Relaxed structures: Ti19MnGe14

A second Mn atom was put on Ti sites at different distances from the first, in Mn-doped Ti10Ge7. All runs used one cell of 34 atoms, in which the atoms and the lattice relaxed.

Ti19MnGe14 (P312), spin-polarized, relaxed in r2SCAN:
{"group": "P312", "cell": {"a": 7.661, "c": 10.613}, "sites": [["Ge", "2g", 0, 0, 0.2497], ["Ge", "6l", 0.0005, 0.3885, 0.6266], ["Ge", "6l", 0.3887, 0.0003, 0.1243], ["Mn", "1c", "1/3", "2/3", 0], ["Ti", "1d", "1/3", "2/3", 0.5], ["Ti", "1e", "2/3", "1/3", 0], ["Ti", "1f", "2/3", "1/3", 0.5], ["Ti", "2h", "1/3", "2/3", 0.2481], ["Ti", "2i", "2/3", "1/3", 0.2499], ["Ti", "6l", 0.0001, 0.266, 0.381], ["Ti", "6l", 0.0012, 0.2657, 0.882]]}

Ti19MnGe14 (P312), spin-polarized, relaxed in PBEsol:
{"group": "P312", "cell": {"a": 7.597, "c": 10.467}, "sites": [["Ge", "2g", 0, 0, 0.2509], ["Ge", "6l", 0.0012, 0.3885, 0.6283], ["Ge", "6l", 0.0022, 0.3904, 0.1228], ["Mn", "1c", "1/3", "2/3", 0], ["Ti", "1d", "1/3", "2/3", 0.5], ["Ti", "1e", "2/3", "1/3", 0], ["Ti", "1f", "2/3", "1/3", 0.5], ["Ti", "2h", "1/3", "2/3", 0.2444], ["Ti", "2i", "2/3", "1/3", 0.2489], ["Ti", "6l", 0.0003, 0.2672, 0.382], ["Ti", "6l", 0.001, 0.2646, 0.8832]]}

Ti9MnGe7 (P3), close pair, spin-polarized, relaxed in r2SCAN:
{"group": "P3", "cell": {"a": 7.649, "c": 10.608}, "sites": [["Ge", "1a", 0, 0, 0.0013], ["Ge", "1a", 0, 0, 0.5001], ["Ge", "3d", 0.0002, 0.389, 0.3751], ["Ge", "3d", 0.0009, 0.6124, 0.6235], ["Ge", "3d", 0.3887, 0.3873, 0.1247], ["Ge", "3d", 0.3898, 0, 0.8767], ["Mn", "1b", "1/3", "2/3", 0.2501], ["Mn", "1b", "1/3", "2/3", 0.9995], ["Ti", "1b", "1/3", "2/3", 0.5001], ["Ti", "1b", "1/3", "2/3", 0.7502], ["Ti", "1c", "2/3", "1/3", 0.0005], ["Ti", "1c", "2/3", "1/3", 0.2497], ["Ti", "1c", "2/3", "1/3", 0.5006], ["Ti", "1c", "2/3", "1/3", 0.7491], ["Ti", "3d", 0.0001, 0.2657, 0.6324], ["Ti", "3d", 0.0006, 0.7358, 0.3672], ["Ti", "3d", 0.0026, 0.2678, 0.1318], ["Ti", "3d", 0.2647, 0.2644, 0.8683]]}

Ti9MnGe7 (P3), close pair, spin-polarized, relaxed in PBEsol:
{"group": "P3", "cell": {"a": 7.568, "c": 10.436}, "sites": [["Ge", "1a", 0, 0, 0.0002], ["Ge", "1a", 0, 0, 0.5007], ["Ge", "3d", 0.0016, 0.6129, 0.6223], ["Ge", "3d", 0.0018, 0.3899, 0.3734], ["Ge", "3d", 0.0025, 0.3912, 0.8815], ["Ge", "3d", 0.008, 0.6125, 0.1228], ["Mn", "1b", "1/3", "2/3", 0.2502], ["Mn", "1b", "1/3", "2/3", 0.9992], ["Ti", "1b", "1/3", "2/3", 0.496], ["Ti", "1b", "1/3", "2/3", 0.7546], ["Ti", "1c", "2/3", "1/3", 0.0012], ["Ti", "1c", "2/3", "1/3", 0.2488], ["Ti", "1c", "2/3", "1/3", 0.499], ["Ti", "1c", "2/3", "1/3", 0.7508], ["Ti", "3d", 0.0008, 0.2667, 0.6343], ["Ti", "3d", 0.0012, 0.7366, 0.3651], ["Ti", "3d", 0.2648, 0.0008, 0.1338], ["Ti", "3d", 0.2653, 0.2649, 0.8666]]}

Ti9MnGe7 (P1), middle pair, spin-polarized, relaxed in r2SCAN:
34
Lattice="7.6526 0.0019 0.006 -3.8247 6.6195 -0.0019 0.0081 0.0016 10.6202" pbc="T T T"
Ti -0.006 4.415 0.026
Ge 3.789 6.559 0.084
Ge 4.695 0.004 1.327
Ge 1.493 2.583 1.337
Ge 5.286 4.08 1.342
Ti 2.05 0.007 1.401
Ti -1.006 1.792 1.39
Mn 2.773 4.828 1.447
Mn -0.001 4.419 2.644
Ti 3.835 2.214 2.65
Ti 1.016 1.767 3.892
Ti -2.799 4.853 3.915
Ti 1.803 6.609 3.909
Ge -1.477 2.564 3.985
Ge 2.34 4.04 3.989
Ge -0.85 6.62 3.976
Ge 0.014 0.008 5.288
Ti 3.836 2.202 5.305
Ti 0.008 4.413 5.289
Ge 1.497 2.582 6.641
Ge -2.33 4.049 6.615
Ge 0.863 6.618 6.62
Ti -1.002 1.751 6.708
Ti 2.823 4.875 6.701
Ti -1.79 6.62 6.703
Ti 3.844 2.205 7.969
Ti 0.006 4.424 7.968
Ti 5.653 0.01 9.201
Ti -2.805 4.889 9.199
Ge 2.984 0.008 9.308
Ti 1.011 1.747 9.272
Ge -1.476 2.584 9.297
Ge 2.341 4.037 9.267
Ti 3.833 2.212 10.622

Ti9MnGe7 (P1), middle pair, spin-polarized, relaxed in PBEsol:
34
Lattice="7.572 0.013 0.0122 -3.7748 6.5544 0.0066 0.0168 0.0201 10.4388" pbc="T T T"
Ti 3.796 2.182 0.021
Ti -0.01 4.373 0.081
Ge 3.732 6.474 0.149
Ge 1.477 2.583 1.334
Ge 5.211 4.085 1.326
Ge 0.914 6.53 1.319
Ti 2.051 0.032 1.388
Ti -0.995 1.808 1.388
Mn 2.719 4.743 1.397
Ti 3.813 2.19 2.602
Mn 0.019 4.391 2.605
Ti 1.018 1.76 3.84
Ge 2.313 4.025 3.85
Ti -2.766 4.834 3.821
Ti 1.818 6.563 3.822
Ge -1.443 2.564 3.913
Ge -0.816 6.551 3.911
Ge 0.015 0.013 5.213
Ti 3.794 2.213 5.202
Ti 0.03 4.381 5.171
Ge 1.484 2.569 6.529
Ge -2.29 4.03 6.485
Ge 0.872 6.573 6.489
Ti 2.027 0.017 6.608
Ti -0.988 1.755 6.608
Ti 2.798 4.836 6.618
Ti 3.813 2.208 7.843
Ti 0.023 4.4 7.844
Ti 5.603 0.038 9.028
Ti -2.766 4.862 9.038
Ti 0.994 1.718 9.134
Ge -1.446 2.581 9.158
Ge 2.317 4.012 9.183
Ge -0.81 6.576 9.173

Ti9MnGe7 (P-31m), far pair, spin-polarized, relaxed in r2SCAN:
{"group": "P-31m", "cell": {"a": 7.645, "c": 10.611}, "sites": [["Ge", "2e", 0, 0, 0.2473], ["Ge", "6k", 0, 0.3876, 0.1247], ["Ge", "6k", 0, 0.3885, 0.6256], ["Mn", "2c", "1/3", "2/3", 0], ["Ti", "2d", "1/3", "2/3", 0.5], ["Ti", "4h", "1/3", "2/3", 0.248], ["Ti", "6k", 0, 0.2654, 0.3796], ["Ti", "6k", 0, 0.2664, 0.8827]]}

Ti9MnGe7 (P-31m), far pair, spin-polarized, relaxed in PBEsol:
{"group": "P-31m", "cell": {"a": 7.559, "c": 10.406}, "sites": [["Ge", "2e", 0, 0, 0.2536], ["Ge", "6k", 0, 0.3869, 0.63], ["Ge", "6k", 0, 0.3915, 0.1172], ["Mn", "2c", "1/3", "2/3", 0], ["Ti", "2d", "1/3", "2/3", 0.5], ["Ti", "4h", "1/3", "2/3", 0.2423], ["Ti", "6k", 0, 0.2608, 0.8833], ["Ti", "6k", 0, 0.2695, 0.382]]}
